Relaxed structures from a DFT study of the Ti-terminated rock-salt TiN(111) / fcc Ir(111) junction

They can include metastable forms and reference structures, such as a clean host or a free molecule. Learned potentials proposed many of the starting structures, and made any amorphous part.

The stack (Ir80N52Ti65), relaxed in r2SCAN under constraints:
197
Lattice="10.8326 0 0 -5.4163 9.3813 0 0 0 34" pbc="T T F"
Ti 0 0 6.5
Ti 7.916 0.722 6.5
Ti 5 1.443 6.5
Ti 2.083 2.165 6.5
Ti -0.833 2.887 6.5
Ti 7.083 3.608 6.5
Ti 4.166 4.33 6.5
Ti 1.25 5.051 6.5
Ti -1.667 5.773 6.5
Ti 6.25 6.495 6.5
Ti 3.333 7.216 6.5
Ti 0.417 7.938 6.5
Ti -2.5 8.66 6.5
N 1.667 0.481 7.719
N 9.583 1.203 7.719
N 6.666 1.924 7.719
N 3.75 2.646 7.719
N 0.833 3.368 7.719
N -2.083 4.089 7.719
N 5.833 4.811 7.719
N 2.916 5.533 7.719
N 0 6.254 7.719
N -2.916 6.976 7.719
N 5 7.697 7.719
N 2.083 8.419 7.719
N -0.833 9.141 7.719
Ti 6.25 0.241 8.937
Ti 3.333 0.962 8.937
Ti 0.417 1.684 8.937
Ti 8.333 2.405 8.937
Ti 5.416 3.127 8.937
Ti 2.5 3.849 8.937
Ti -0.417 4.57 8.937
Ti 7.5 5.292 8.937
Ti 4.583 6.014 8.937
Ti 1.667 6.735 8.937
Ti -1.25 7.457 8.937
Ti -4.166 8.179 8.937
Ti 3.75 8.9 8.937
N 0 0 10.156
N 7.916 0.722 10.156
N 5 1.443 10.156
N 2.083 2.165 10.156
N -0.833 2.887 10.156
N 7.083 3.608 10.156
N 4.166 4.33 10.156
N 1.25 5.051 10.156
N -1.667 5.773 10.156
N 6.25 6.495 10.156
N 3.333 7.216 10.156
N 0.417 7.938 10.156
N -2.5 8.66 10.156
Ti 1.668 0.486 11.394
Ti 9.585 1.199 11.394
Ti 6.675 1.918 11.389
Ti 3.75 2.638 11.392
Ti 0.827 3.366 11.394
Ti -2.077 4.094 11.392
Ti 5.833 4.81 11.382
Ti 2.907 5.528 11.388
Ti 0 6.259 11.399
Ti -2.916 6.986 11.388
Ti 4.992 7.7 11.392
Ti 2.078 8.417 11.399
Ti -0.829 9.138 11.399
N 6.253 0.239 12.6
N 3.339 0.969 12.593
N 0.417 1.683 12.592
N 8.329 2.401 12.587
N 5.417 3.13 12.582
N 2.498 3.854 12.587
N -0.426 4.572 12.593
N 7.498 5.291 12.582
N 4.585 6.012 12.582
N 1.663 6.733 12.6
N -1.25 7.461 12.6
N -4.161 8.177 12.587
N 3.753 8.891 12.593
Ti 7.936 0.706 13.819
Ti 5.015 1.45 13.825
Ti 2.081 2.175 13.801
Ti -0.841 2.878 13.801
Ti 7.083 3.6 13.832
Ti 4.161 4.334 13.832
Ti 1.227 5.041 13.818
Ti -1.679 5.783 13.826
Ti 6.257 6.497 13.832
Ti 3.331 7.199 13.827
Ti -2.496 8.683 13.819
Ti -5.405 9.377 13.802
Ti 0.417 7.938 13.852
N 6.689 1.935 15.037
N 3.769 2.676 15.027
N -2.118 4.089 15.026
N 5.833 4.811 15.003
N 2.914 5.508 15.037
N -2.937 6.989 15.037
N 5.016 7.666 15.027
N 1.688 0.503 15.057
N 9.592 1.172 15.057
N 0.803 3.374 15.056
N -0.052 6.275 15.095
N 2.09 8.364 15.096
N -0.789 9.176 15.096
Ti 6.379 0.291 16.204
Ti 3.364 1.026 16.204
Ti 0.417 1.683 16.185
Ti 8.384 2.412 16.218
Ti 5.465 3.158 16.213
Ti 2.48 3.803 16.217
Ti -0.488 4.565 16.204
Ti 7.449 5.318 16.213
Ti 4.586 5.956 16.212
Ti 1.643 6.599 16.204
Ti -1.357 7.544 16.204
Ti -4.197 8.217 16.219
Ti 3.79 8.839 16.205
Ir 0.392 0.134 18.339
Ir 1.777 2.429 18.338
Ir -0.904 2.48 18.338
Ir 3.093 0.037 18.395
Ir 8.497 0.19 18.398
Ir 4.428 2.44 18.382
Ir 7.121 2.449 18.391
Ir -2.24 4.77 18.382
Ir 0.511 4.815 18.393
Ir 5.838 4.809 18.358
Ir 3.155 4.873 18.39
Ir -3.594 7.099 18.392
Ir 4.495 7.213 18.383
Ir 5.774 0.09 18.527
Ir -0.877 7.109 18.525
Ir 1.788 7.222 18.526
Ir 1.765 0.881 20.659
Ir 4.445 0.898 20.701
Ir 7.158 0.922 20.697
Ir 9.891 0.918 20.66
Ir 0.442 3.243 20.659
Ir 8.532 3.244 20.664
Ir 3.137 3.256 20.664
Ir 5.818 3.255 20.682
Ir -0.914 5.555 20.701
Ir 1.813 5.608 20.696
Ir 4.503 5.602 20.683
Ir 7.193 5.568 20.682
Ir -2.289 7.893 20.696
Ir 0.422 7.933 20.735
Ir 5.845 7.923 20.665
Ir 3.15 7.968 20.702
Ir 0.424 1.681 22.891
Ir 3.117 1.688 22.901
Ir 5.823 1.686 22.91
Ir 8.546 1.679 22.899
Ir -0.929 4.011 22.901
Ir 1.776 4.029 22.899
Ir 4.478 4.033 22.903
Ir 7.192 4.018 22.903
Ir -2.28 6.356 22.91
Ir 0.429 6.365 22.916
Ir 3.143 6.385 22.91
Ir 5.848 6.376 22.903
Ir -3.636 8.718 22.899
Ir -0.939 8.716 22.916
Ir 1.78 8.726 22.916
Ir 4.498 8.727 22.901
Ir 0.423 0.118 25.106
Ir 3.131 0.118 25.106
Ir 5.839 0.118 25.106
Ir 8.547 0.118 25.106
Ir -0.931 2.464 25.106
Ir 1.777 2.464 25.106
Ir 4.485 2.464 25.106
Ir 7.193 2.464 25.106
Ir -2.285 4.809 25.106
Ir 0.423 4.809 25.106
Ir 3.131 4.809 25.106
Ir 5.839 4.809 25.106
Ir -3.639 7.154 25.106
Ir -0.931 7.154 25.106
Ir 1.777 7.154 25.106
Ir 4.485 7.154 25.106
Ir 1.777 0.9 27.33
Ir 4.485 0.9 27.33
Ir 7.193 0.9 27.33
Ir 9.902 0.9 27.33
Ir 0.423 3.246 27.33
Ir 3.131 3.246 27.33
Ir 5.839 3.246 27.33
Ir 8.547 3.246 27.33
Ir -0.931 5.591 27.33
Ir 1.777 5.591 27.33
Ir 4.485 5.591 27.33
Ir 7.193 5.591 27.33
Ir -2.285 7.936 27.33
Ir 0.423 7.936 27.33
Ir 3.131 7.936 27.33
Ir 5.839 7.936 27.33

The stack (Ir80N52Ti65), relaxed in r2SCAN under constraints:
197
Lattice="10.8326 0 0 -5.4163 9.3813 0 0 0 34" pbc="T T F"
Ti 0 0 6.5
Ti 7.916 0.722 6.5
Ti 5 1.443 6.5
Ti 2.083 2.165 6.5
Ti -0.833 2.887 6.5
Ti 7.083 3.608 6.5
Ti 4.166 4.33 6.5
Ti 1.25 5.051 6.5
Ti -1.667 5.773 6.5
Ti 6.25 6.495 6.5
Ti 3.333 7.216 6.5
Ti 0.417 7.938 6.5
Ti -2.5 8.66 6.5
N 1.667 0.481 7.719
N 9.583 1.203 7.719
N 6.666 1.924 7.719
N 3.75 2.646 7.719
N 0.833 3.368 7.719
N -2.083 4.089 7.719
N 5.833 4.811 7.719
N 2.916 5.533 7.719
N 0 6.254 7.719
N -2.916 6.976 7.719
N 5 7.697 7.719
N 2.083 8.419 7.719
N -0.833 9.141 7.719
Ti 6.25 0.241 8.937
Ti 3.333 0.962 8.937
Ti 0.417 1.684 8.937
Ti 8.333 2.405 8.937
Ti 5.416 3.127 8.937
Ti 2.5 3.849 8.937
Ti -0.417 4.57 8.937
Ti 7.5 5.292 8.937
Ti 4.583 6.014 8.937
Ti 1.667 6.735 8.937
Ti -1.25 7.457 8.937
Ti -4.166 8.179 8.937
Ti 3.75 8.9 8.937
N 0 0 10.156
N 7.916 0.722 10.156
N 5 1.443 10.156
N 2.083 2.165 10.156
N -0.833 2.887 10.156
N 7.083 3.608 10.156
N 4.166 4.33 10.156
N 1.25 5.051 10.156
N -1.667 5.773 10.156
N 6.25 6.495 10.156
N 3.333 7.216 10.156
N 0.417 7.938 10.156
N -2.5 8.66 10.156
Ti 1.672 0.473 11.393
Ti 9.577 1.202 11.394
Ti 6.67 1.924 11.394
Ti 3.755 2.646 11.383
Ti 0.825 3.363 11.386
Ti -2.088 4.093 11.396
Ti 5.834 4.822 11.392
Ti 2.911 5.536 11.389
Ti -0.007 6.253 11.397
Ti -2.914 6.974 11.401
Ti 5.001 7.702 11.393
Ti 2.085 8.418 11.394
Ti -0.828 9.135 11.391
N 6.247 0.235 12.589
N 3.333 0.962 12.586
N 0.418 1.691 12.585
N 8.325 2.409 12.592
N 5.41 3.125 12.584
N 2.501 3.849 12.579
N -0.42 4.569 12.594
N 7.494 5.294 12.601
N 4.588 6.014 12.588
N 1.672 6.727 12.589
N -1.246 7.451 12.601
N -4.161 8.186 12.596
N 3.755 8.901 12.592
Ti 0.003 0.02 13.807
Ti 7.914 0.716 13.794
Ti 5.001 1.431 13.824
Ti 2.083 2.169 13.829
Ti -0.85 2.881 13.815
Ti 7.062 3.607 13.817
Ti 4.168 4.333 13.836
Ti 1.248 5.041 13.83
Ti -1.676 5.76 13.843
Ti 6.251 6.519 13.831
Ti 3.343 7.218 13.807
Ti 0.437 7.92 13.811
Ti -2.479 8.66 13.833
N 1.698 0.523 15.029
N 6.632 1.918 15.041
N 3.747 2.651 15.008
N 0.835 3.356 15.023
N 5.789 4.821 15.037
N 2.924 5.518 15.02
N 9.574 1.22 15.051
N -2.14 4.105 15.09
N 0.014 6.194 15.061
N -2.893 6.99 15.111
N 5.03 7.731 15.067
N 2.102 8.391 15.052
N -0.814 9.12 15.061
Ti 6.297 0.222 16.196
Ti 3.409 1.007 16.214
Ti 0.424 1.674 16.227
Ti 8.282 2.388 16.191
Ti 5.372 3.15 16.226
Ti 2.498 3.826 16.208
Ti -0.44 4.442 16.211
Ti 7.374 5.33 16.206
Ti 4.525 6.073 16.222
Ti 1.686 6.683 16.222
Ti -1.146 7.427 16.192
Ti -4.12 8.274 16.203
Ti 3.755 8.923 16.187
Ir 7.888 0.548 18.311
Ir -0.27 0.482 18.355
Ir 2.381 0.512 18.41
Ir 5.125 0.555 18.383
Ir -1.538 2.886 18.375
Ir 1.109 2.94 18.373
Ir 3.793 2.861 18.363
Ir 6.596 2.877 18.379
Ir 5.223 5.159 18.421
Ir 2.496 5.25 18.37
Ir 6.487 7.484 18.447
Ir 3.782 7.562 18.353
Ir 1.057 7.65 18.381
Ir -2.883 5.217 18.527
Ir -0.231 5.318 18.466
Ir -1.658 7.597 18.532
Ir 1.096 1.332 20.673
Ir 3.785 1.329 20.68
Ir 6.515 1.329 20.656
Ir 9.245 1.317 20.655
Ir 5.165 3.641 20.685
Ir 7.906 3.647 20.695
Ir -0.219 3.69 20.681
Ir 2.466 3.67 20.68
Ir -1.584 6.029 20.729
Ir 1.128 6.033 20.688
Ir 3.821 5.987 20.672
Ir 6.525 5.968 20.711
Ir 5.149 8.331 20.668
Ir -3.001 8.361 20.712
Ir -0.27 8.39 20.692
Ir 2.45 8.363 20.657
Ir -0.254 2.109 22.896
Ir 2.451 2.107 22.904
Ir 5.168 2.091 22.901
Ir 7.879 2.093 22.896
Ir -1.594 4.45 22.911
Ir 3.821 4.445 22.903
Ir 6.528 4.429 22.912
Ir 1.115 4.46 22.906
Ir -2.96 6.793 22.917
Ir -0.237 6.806 22.914
Ir 2.472 6.802 22.898
Ir 5.17 6.789 22.903
Ir -4.328 9.146 22.908
Ir -1.615 9.142 22.908
Ir 1.108 9.14 22.896
Ir 3.813 9.14 22.891
Ir -0.248 0.54 25.105
Ir 2.46 0.54 25.105
Ir 5.169 0.54 25.105
Ir 7.877 0.54 25.105
Ir -1.602 2.885 25.105
Ir 1.106 2.885 25.105
Ir 3.814 2.885 25.105
Ir 6.523 2.885 25.105
Ir -2.956 5.231 25.105
Ir -0.248 5.231 25.105
Ir 2.46 5.231 25.105
Ir 5.169 5.231 25.105
Ir -4.31 7.576 25.105
Ir -1.602 7.576 25.105
Ir 1.106 7.576 25.105
Ir 3.814 7.576 25.105
Ir 1.106 1.322 27.33
Ir 3.814 1.322 27.33
Ir 6.523 1.322 27.33
Ir 9.231 1.322 27.33
Ir -0.248 3.667 27.33
Ir 2.46 3.667 27.33
Ir 5.168 3.667 27.33
Ir 7.877 3.667 27.33
Ir -1.602 6.013 27.33
Ir 1.106 6.013 27.33
Ir 3.814 6.013 27.33
Ir 6.523 6.013 27.33
Ir -2.956 8.358 27.33
Ir -0.248 8.358 27.33
Ir 2.46 8.358 27.33
Ir 5.168 8.358 27.33

The stack (Ir80N52Ti65), relaxed in r2SCAN under constraints:
197
Lattice="10.8326 0 0 -5.4163 9.3813 0 0 0 34" pbc="T T F"
Ti 0 0 6.5
Ti 7.916 0.722 6.5
Ti 5 1.443 6.5
Ti 2.083 2.165 6.5
Ti -0.833 2.887 6.5
Ti 7.083 3.608 6.5
Ti 4.166 4.33 6.5
Ti 1.25 5.051 6.5
Ti -1.667 5.773 6.5
Ti 6.25 6.495 6.5
Ti 3.333 7.216 6.5
Ti 0.417 7.938 6.5
Ti -2.5 8.66 6.5
N 1.667 0.481 7.719
N 9.583 1.203 7.719
N 6.666 1.924 7.719
N 3.75 2.646 7.719
N 0.833 3.368 7.719
N -2.083 4.089 7.719
N 5.833 4.811 7.719
N 2.916 5.533 7.719
N 0 6.254 7.719
N -2.916 6.976 7.719
N 5 7.697 7.719
N 2.083 8.419 7.719
N -0.833 9.141 7.719
Ti 6.25 0.241 8.937
Ti 3.333 0.962 8.937
Ti 0.417 1.684 8.937
Ti 8.333 2.405 8.937
Ti 5.416 3.127 8.937
Ti 2.5 3.849 8.937
Ti -0.417 4.57 8.937
Ti 7.5 5.292 8.937
Ti 4.583 6.014 8.937
Ti 1.667 6.735 8.937
Ti -1.25 7.457 8.937
Ti -4.166 8.179 8.937
Ti 3.75 8.9 8.937
N 0 0 10.156
N 7.916 0.722 10.156
N 5 1.443 10.156
N 2.083 2.165 10.156
N -0.833 2.887 10.156
N 7.083 3.608 10.156
N 4.166 4.33 10.156
N 1.25 5.051 10.156
N -1.667 5.773 10.156
N 6.25 6.495 10.156
N 3.333 7.216 10.156
N 0.417 7.938 10.156
N -2.5 8.66 10.156
Ti 1.675 0.471 11.391
Ti 9.577 1.2 11.393
Ti 6.665 1.925 11.393
Ti 3.755 2.653 11.387
Ti 0.824 3.364 11.386
Ti -2.091 4.09 11.395
Ti 5.835 4.818 11.397
Ti 2.916 5.539 11.389
Ti -0.006 6.253 11.394
Ti -2.916 6.971 11.401
Ti 5.003 7.699 11.394
Ti 2.084 8.42 11.395
Ti -0.829 9.136 11.391
N 6.245 0.238 12.59
N 3.33 0.959 12.585
N 0.417 1.69 12.584
N 8.327 2.409 12.592
N 5.408 3.126 12.59
N 2.502 3.848 12.58
N -0.416 4.567 12.591
N 7.496 5.292 12.604
N 4.588 6.017 12.594
N 1.672 6.729 12.587
N -1.247 7.449 12.597
N -4.162 8.185 12.597
N 3.755 8.905 12.591
Ti 0.005 0.017 13.816
Ti 7.909 0.72 13.796
Ti 4.992 1.433 13.816
Ti 2.083 2.164 13.835
Ti -0.849 2.884 13.831
Ti 7.058 3.603 13.82
Ti 4.165 4.341 13.837
Ti 1.258 5.045 13.824
Ti -1.666 5.753 13.834
Ti 6.253 6.516 13.835
Ti 3.338 7.228 13.804
Ti 0.432 7.924 13.803
Ti -2.482 8.649 13.837
N 1.691 0.512 15.023
N 9.579 1.223 15.045
N 3.731 2.647 15.014
N 0.841 3.353 15.013
N 2.921 5.533 15.032
N 0.023 6.195 15.048
N 2.095 8.414 15.049
N 6.616 1.925 15.053
N -2.116 4.084 15.083
N 5.794 4.831 15.067
N -2.897 6.962 15.105
N 5.042 7.743 15.074
N -0.825 9.115 15.055
Ti 6.264 0.225 16.192
Ti 3.387 0.992 16.223
Ti 0.44 1.674 16.228
Ti 8.275 2.36 16.195
Ti 5.335 3.152 16.228
Ti 2.474 3.848 16.213
Ti -0.411 4.456 16.218
Ti 7.436 5.27 16.191
Ti 4.52 6.103 16.21
Ti 1.676 6.728 16.212
Ti -1.157 7.412 16.194
Ti -4.071 8.268 16.221
Ti 3.753 8.929 16.193
Ir 7.688 0.664 18.319
Ir 0.861 7.756 18.35
Ir 10.352 0.627 18.367
Ir 2.174 0.66 18.403
Ir 4.958 0.687 18.364
Ir -1.758 3.048 18.412
Ir 3.61 2.972 18.376
Ir 6.411 3.013 18.408
Ir 0.906 3.063 18.377
Ir 2.275 5.358 18.369
Ir -0.472 5.452 18.437
Ir 3.571 7.668 18.351
Ir 5.003 5.287 18.459
Ir 6.255 7.62 18.47
Ir -1.881 7.746 18.466
Ir 7.697 5.369 18.576
Ir 0.887 1.465 20.684
Ir 3.582 1.452 20.68
Ir 6.32 1.452 20.664
Ir 9.04 1.453 20.661
Ir -0.431 3.821 20.692
Ir 2.255 3.79 20.684
Ir 4.962 3.759 20.698
Ir 7.702 3.786 20.716
Ir 3.603 6.109 20.674
Ir 6.301 6.111 20.731
Ir -1.803 6.174 20.728
Ir 0.904 6.153 20.676
Ir -3.211 8.5 20.706
Ir -0.479 8.515 20.672
Ir 2.242 8.485 20.658
Ir 4.935 8.471 20.68
Ir -0.462 2.24 22.904
Ir 2.246 2.233 22.907
Ir 4.96 2.217 22.907
Ir 7.669 2.226 22.905
Ir -1.802 4.587 22.917
Ir 0.907 4.59 22.909
Ir 3.61 4.572 22.907
Ir 6.316 4.563 22.92
Ir -3.173 6.928 22.921
Ir -0.447 6.936 22.912
Ir 2.257 6.929 22.897
Ir 4.953 6.921 22.911
Ir -4.539 9.276 22.912
Ir -1.82 9.269 22.907
Ir 0.897 9.267 22.895
Ir 3.598 9.272 22.895
Ir 2.25 0.67 25.108
Ir 4.958 0.67 25.108
Ir 7.666 0.67 25.108
Ir 10.374 0.67 25.108
Ir 0.896 3.016 25.108
Ir 3.604 3.016 25.108
Ir 6.312 3.016 25.108
Ir 9.02 3.016 25.108
Ir -0.458 5.361 25.108
Ir 2.25 5.361 25.108
Ir 4.958 5.361 25.108
Ir 7.666 5.361 25.108
Ir -1.812 7.706 25.108
Ir 0.896 7.706 25.108
Ir 3.604 7.706 25.108
Ir 6.312 7.706 25.108
Ir 0.896 1.452 27.333
Ir 3.604 1.452 27.333
Ir 6.312 1.452 27.333
Ir 9.02 1.452 27.333
Ir -0.458 3.797 27.333
Ir 2.25 3.797 27.333
Ir 4.958 3.797 27.333
Ir 7.666 3.797 27.333
Ir -1.812 6.143 27.333
Ir 0.896 6.143 27.333
Ir 3.604 6.143 27.333
Ir 6.312 6.143 27.333
Ir -3.166 8.488 27.333
Ir -0.458 8.488 27.333
Ir 2.25 8.488 27.333
Ir 4.958 8.488 27.333

The stack (Ir79N52Ti65), relaxed in r2SCAN under constraints:
196
Lattice="10.8326 0 0 -5.4163 9.3813 0 0 0 34" pbc="T T F"
Ti 0 0 6.5
Ti 7.916 0.722 6.5
Ti 5 1.443 6.5
Ti 2.083 2.165 6.5
Ti -0.833 2.887 6.5
Ti 7.083 3.608 6.5
Ti 4.166 4.33 6.5
Ti 1.25 5.051 6.5
Ti -1.667 5.773 6.5
Ti 6.25 6.495 6.5
Ti 3.333 7.216 6.5
Ti 0.417 7.938 6.5
Ti -2.5 8.66 6.5
N 1.667 0.481 7.719
N 9.583 1.203 7.719
N 6.666 1.924 7.719
N 3.75 2.646 7.719
N 0.833 3.368 7.719
N -2.083 4.089 7.719
N 5.833 4.811 7.719
N 2.916 5.533 7.719
N 0 6.254 7.719
N -2.916 6.976 7.719
N 5 7.697 7.719
N 2.083 8.419 7.719
N -0.833 9.141 7.719
Ti 6.25 0.241 8.937
Ti 3.333 0.962 8.937
Ti 0.417 1.684 8.937
Ti 8.333 2.405 8.937
Ti 5.416 3.127 8.937
Ti 2.5 3.849 8.937
Ti -0.417 4.57 8.937
Ti 7.5 5.292 8.937
Ti 4.583 6.014 8.937
Ti 1.667 6.735 8.937
Ti -1.25 7.457 8.937
Ti -4.166 8.179 8.937
Ti 3.75 8.9 8.937
N 0 0 10.156
N 7.916 0.722 10.156
N 5 1.443 10.156
N 2.083 2.165 10.156
N -0.833 2.887 10.156
N 7.083 3.608 10.156
N 4.166 4.33 10.156
N 1.25 5.051 10.156
N -1.667 5.773 10.156
N 6.25 6.495 10.156
N 3.333 7.216 10.156
N 0.417 7.938 10.156
N -2.5 8.66 10.156
Ti 1.659 0.479 11.387
Ti 9.583 1.208 11.394
Ti 6.668 1.926 11.387
Ti 3.746 2.647 11.388
Ti 0.824 3.368 11.404
Ti -2.078 4.097 11.404
Ti 5.834 4.818 11.387
Ti 2.911 5.53 11.394
Ti 0.004 6.246 11.404
Ti -2.912 6.973 11.394
Ti 4.999 7.697 11.395
Ti 2.088 8.414 11.387
Ti -0.833 9.137 11.388
N 6.247 0.237 12.579
N 3.331 0.966 12.579
N 0.405 1.694 12.599
N 8.335 2.412 12.596
N 5.421 3.127 12.579
N 2.493 3.846 12.596
N -0.416 4.57 12.619
N 7.514 5.297 12.598
N 4.586 6.006 12.583
N 1.664 6.72 12.599
N -1.245 7.452 12.597
N -4.162 8.185 12.583
N 3.741 8.901 12.583
Ti 10.82 0 13.792
Ti 7.906 0.721 13.812
Ti 5 1.443 13.825
Ti 2.073 2.149 13.823
Ti 7.075 3.625 13.823
Ti 4.173 4.321 13.812
Ti 6.256 6.504 13.792
Ti 3.339 7.205 13.792
Ti 0.435 7.936 13.823
Ti -2.496 8.668 13.812
Ti -0.85 2.916 13.865
Ti 1.233 5.022 13.865
Ti -1.632 5.773 13.865
N 1.654 0.494 15.035
N 6.645 1.93 15.006
N 3.755 2.624 15.006
N 5.851 4.815 15.036
N 4.999 7.697 15.034
N 2.078 8.401 15.035
N -0.818 9.156 15.006
N 9.517 1.217 15.052
N 0.791 3.361 15.114
N -2.067 4.13 15.114
N 2.936 5.468 15.052
N 0.027 6.221 15.114
N -2.871 7.025 15.053
Ti 6.27 0.27 16.2
Ti 3.348 0.929 16.201
Ti 0.337 1.632 16.185
Ti 8.238 2.477 16.213
Ti 5.381 3.13 16.2
Ti 2.486 3.731 16.212
Ti 7.495 5.386 16.186
Ti 4.6 6.013 16.177
Ti 1.752 6.693 16.186
Ti -1.142 7.504 16.214
Ti -4.176 8.193 16.176
Ti 3.742 8.885 16.177
Ti -0.416 4.572 16.515
Ir 4.996 4.577 18.335
Ir 3.622 6.948 18.316
Ir 6.338 6.871 18.315
Ir -3.129 9.246 18.331
Ir 2.303 9.255 18.334
Ir 5.045 9.261 18.316
Ir 6.393 2.174 18.351
Ir 9.165 2.218 18.424
Ir 0.984 2.298 18.419
Ir 3.669 2.277 18.353
Ir 7.753 4.487 18.419
Ir 2.243 4.655 18.425
Ir -1.821 6.821 18.425
Ir 0.848 6.909 18.421
Ir -0.474 9.248 18.352
Ir 9.076 0.649 20.632
Ir 0.966 0.67 20.621
Ir 3.648 0.67 20.641
Ir 6.342 0.651 20.641
Ir -0.387 3.021 20.637
Ir 2.309 3.041 20.642
Ir 5.012 2.994 20.642
Ir 7.735 2.968 20.643
Ir -1.768 5.312 20.638
Ir 6.353 5.318 20.622
Ir 0.907 5.361 20.639
Ir 3.646 5.364 20.632
Ir -3.137 7.683 20.631
Ir -0.457 7.687 20.642
Ir 2.267 7.709 20.622
Ir 5.001 7.693 20.618
Ir -0.409 1.439 22.85
Ir 2.291 1.45 22.855
Ir 5.002 1.44 22.858
Ir 7.717 1.423 22.858
Ir -1.762 3.776 22.862
Ir 0.943 3.794 22.862
Ir 3.658 3.799 22.858
Ir 6.365 3.782 22.854
Ir -3.126 6.126 22.85
Ir -0.426 6.128 22.862
Ir 2.291 6.134 22.851
Ir 5.008 6.136 22.851
Ir -4.484 8.479 22.851
Ir -1.785 8.478 22.858
Ir 0.932 8.468 22.854
Ir 3.649 8.467 22.851
Ir 0.939 2.222 25.056
Ir 3.648 2.222 25.056
Ir 6.356 2.222 25.056
Ir 9.064 2.222 25.056
Ir -0.415 4.567 25.056
Ir 2.293 4.567 25.056
Ir 5.002 4.567 25.056
Ir 7.71 4.567 25.056
Ir -1.769 6.912 25.056
Ir 0.939 6.912 25.056
Ir 3.648 6.912 25.056
Ir 6.356 6.912 25.056
Ir -3.123 9.258 25.056
Ir -0.415 9.258 25.056
Ir 2.293 9.258 25.056
Ir 5.002 9.258 25.056
Ir 0.939 0.658 27.28
Ir 3.648 0.658 27.28
Ir 6.356 0.658 27.28
Ir 9.064 0.658 27.28
Ir -0.415 3.004 27.28
Ir 2.293 3.004 27.28
Ir 5.002 3.004 27.28
Ir 7.71 3.004 27.28
Ir -1.769 5.349 27.28
Ir 0.939 5.349 27.28
Ir 3.648 5.349 27.28
Ir 6.356 5.349 27.28
Ir -3.123 7.694 27.28
Ir -0.415 7.694 27.28
Ir 2.293 7.694 27.28
Ir 5.002 7.694 27.28
